Relaxed crystal structures

BaAg8S5 (P21/m), relaxed in r2SCAN+rVV10:
{"group": "P2_1/m", "cell": {"a": 7.79, "b": 17.32, "c": 8.912, "beta": 108.25}, "sites": [["Ag", "2a", 0, 0, 0], ["Ag", "2d", 0.5, 0, 0.5], ["Ag", "4f", 0.0618, 0.1609, 0.8721], ["Ag", "4f", 0.0623, 0.006, 0.3518], ["Ag", "4f", 0.106, 0.1602, 0.5397], ["Ag", "4f", 0.1204, 0.1618, 0.2166], ["Ag", "4f", 0.2506, 0.5967, 0.9225], ["Ag", "4f", 0.3134, 0.0485, 0.7811], ["Ag", "4f", 0.3704, 0.048, 0.1486], ["Ba", "2e", 0.5664, 0.25, 0.7473], ["Ba", "2e", 0.605, 0.25, 0.2886], ["S", "2e", 0.8815, 0.25, 0.07], ["S", "2e", 0.9107, 0.25, 0.6239], ["S", "4f", 0.2212, 0.572, 0.6348], ["S", "4f", 0.2319, 0.5739, 0.2043], ["S", "4f", 0.3746, 0.1354, 0.4557], ["S", "4f", 0.4014, 0.1523, 0.973]]}

Ba2W3S8 (P321), relaxed in r2SCAN+rVV10:
{"group": "P321", "cell": {"a": 5.443, "c": 12.441}, "sites": [["W", "1a", 0, 0, 0], ["W", "2d", "1/3", "2/3", -0.0011], ["S", "6g", 0.3329, -0.0006, 0.1267], ["Ba", "2d", "1/3", "2/3", 0.3746], ["S", "2d", "1/3", "2/3", 0.6179]]}

Ba5Mo3S11 (Aem2), relaxed in r2SCAN+rVV10:
{"group": "Aem2", "cell": {"a": 19.165, "b": 6.351, "c": 32.398}, "sites": [["Mo", "4a", 0, 0, 0], ["Mo", "4a", 0, 0, 0.1667], ["Mo", "4a", 0, 0, 0.3332], ["Mo", "4c", -0.0007, 0.25, 0.0834], ["Mo", "4c", -0.0016, 0.25, 0.2498], ["Mo", "4c", -0.0011, 0.25, 0.4165], ["S", "8d", 0.0821, 0.0017, 0.0558], ["S", "8d", 0.082, 0.0027, 0.2223], ["S", "8d", 0.0821, 0.0015, 0.3889], ["S", "4c", 0.0811, 0.25, 0.139], ["S", "4c", 0.9181, 0.25, 0.1394], ["S", "4c", 0.0807, 0.25, 0.3053], ["S", "4c", 0.9178, 0.25, 0.3057], ["S", "4c", 0.0814, 0.25, 0.4722], ["S", "4c", 0.9178, 0.25, 0.4724], ["Ba", "4c", 0.2496, 0.25, 0.02], ["Ba", "4c", 0.2502, 0.25, 0.2199], ["Ba", "4c", 0.2485, 0.25, 0.42], ["Ba", "4c", 0.2535, 0.25, 0.6192], ["Ba", "4c", 0.2545, 0.25, 0.8206], ["S", "4c", 0.2546, 0.25, 0.1194], ["S", "4c", 0.2545, 0.25, 0.3204], ["S", "4c", 0.253, 0.25, 0.5199], ["S", "4c", 0.2538, 0.25, 0.7199], ["S", "4c", 0.2537, 0.25, 0.9201], ["S", "4c", 0.4149, 0.25, 0.0199], ["S", "4c", 0.4147, 0.25, 0.2199], ["S", "4c", 0.4143, 0.25, 0.42], ["S", "4c", 0.4164, 0.25, 0.6198], ["S", "4c", 0.4168, 0.25, 0.82], ["Ba", "4c", 0.4172, 0.25, 0.1198], ["Ba", "4c", 0.4172, 0.25, 0.3201], ["Ba", "4c", 0.4166, 0.25, 0.5196], ["Ba", "4c", 0.417, 0.25, 0.7199], ["Ba", "4c", 0.4169, 0.25, 0.9203]]}

BaB2S (P4/mmm), relaxed in r2SCAN+rVV10:
{"group": "P4/mmm", "cell": {"a": 4.331, "c": 12.149}, "sites": [["B", "4l", 0.2976, 0, 0], ["B", "2g", 0, 0, 0.0972], ["S", "2g", 0, 0, 0.2507], ["Ba", "2h", 0.5, 0.5, 0.1966], ["Ba", "1b", 0, 0, 0.5], ["S", "1d", 0.5, 0.5, 0.5]]}

BaB2S (P4/mmm), relaxed in r2SCAN:
{"group": "P4/mmm", "cell": {"a": 4.343, "c": 12.238}, "sites": [["B", "4l", 0.2972, 0, 0], ["B", "2g", 0, 0, 0.0966], ["S", "2g", 0, 0, 0.2493], ["Ba", "2h", 0.5, 0.5, 0.1956], ["Ba", "1b", 0, 0, 0.5], ["S", "1d", 0.5, 0.5, 0.5]]}

Ba8B12S7 (P4/mmm), relaxed in r2SCAN+rVV10:
{"group": "P4/mmm", "cell": {"a": 4.369, "c": 29.195}, "sites": [["Ba", "1c", 0.5, 0.5, 0], ["B", "2g", 0, 0, 0.0298], ["B", "8s", 0.2946, 0, 0.0723], ["B", "2g", 0, 0, 0.1131], ["S", "2g", 0, 0, 0.177], ["Ba", "2h", 0.5, 0.5, 0.1545], ["Ba", "2g", 0, 0, 0.2808], ["S", "2h", 0.5, 0.5, 0.2767], ["S", "2g", 0, 0, 0.39], ["Ba", "2h", 0.5, 0.5, 0.3889], ["Ba", "1b", 0, 0, 0.5], ["S", "1d", 0.5, 0.5, 0.5]]}

BaB2S (P4/nmm), relaxed in r2SCAN+rVV10:
{"group": "P4/nmm", "origin": 2, "cell": {"a": 4.334, "c": 23.852}, "sites": [["S", "2c", 0.25, 0.25, 0.052], ["B", "2c", 0.25, 0.25, 0.1305], ["B", "8i", 0.25, 0.5472, 0.1805], ["B", "2c", 0.25, 0.25, 0.23], ["S", "2c", 0.25, 0.25, 0.3083], ["Ba", "2c", 0.25, 0.25, 0.9165], ["Ba", "2c", 0.25, 0.25, 0.7196], ["Ba", "2c", 0.25, 0.25, 0.4356], ["S", "2c", 0.25, 0.25, 0.5715]]}

BaB2S (P4/mmm), relaxed in r2SCAN+rVV10:
{"group": "P4/mmm", "cell": {"a": 4.334, "c": 35.761}, "sites": [["B", "4l", 0.2969, 0, 0], ["B", "2g", 0, 0, 0.0334], ["S", "2g", 0, 0, 0.0857], ["Ba", "2h", 0.5, 0.5, 0.0647], ["S", "2h", 0.5, 0.5, 0.155], ["B", "2h", 0.5, 0.5, 0.2074], ["B", "8t", 0.2028, 0.5, 0.2408], ["B", "2h", 0.5, 0.5, 0.2738], ["S", "2h", 0.5, 0.5, 0.326], ["Ba", "2g", 0, 0, 0.1761], ["Ba", "2g", 0, 0, 0.3075], ["Ba", "2h", 0.5, 0.5, 0.4109], ["S", "2g", 0, 0, 0.408], ["S", "1d", 0.5, 0.5, 0.5], ["Ba", "1b", 0, 0, 0.5]]}

BaB2S (P4/nmm), relaxed in r2SCAN+rVV10:
{"group": "P4/nmm", "origin": 2, "cell": {"a": 6.115, "c": 12.239}, "sites": [["Ba", "2a", 0.75, 0.25, 0], ["Ba", "2c", 0.25, 0.25, 0.3], ["Ba", "2c", 0.25, 0.25, 0.6872], ["B", "4f", 0.75, 0.25, 0.4032], ["B", "8h", 0.1013, 0.8987, 0.5], ["S", "2c", 0.25, 0.25, 0.0291], ["S", "4f", 0.75, 0.25, 0.2506]]}
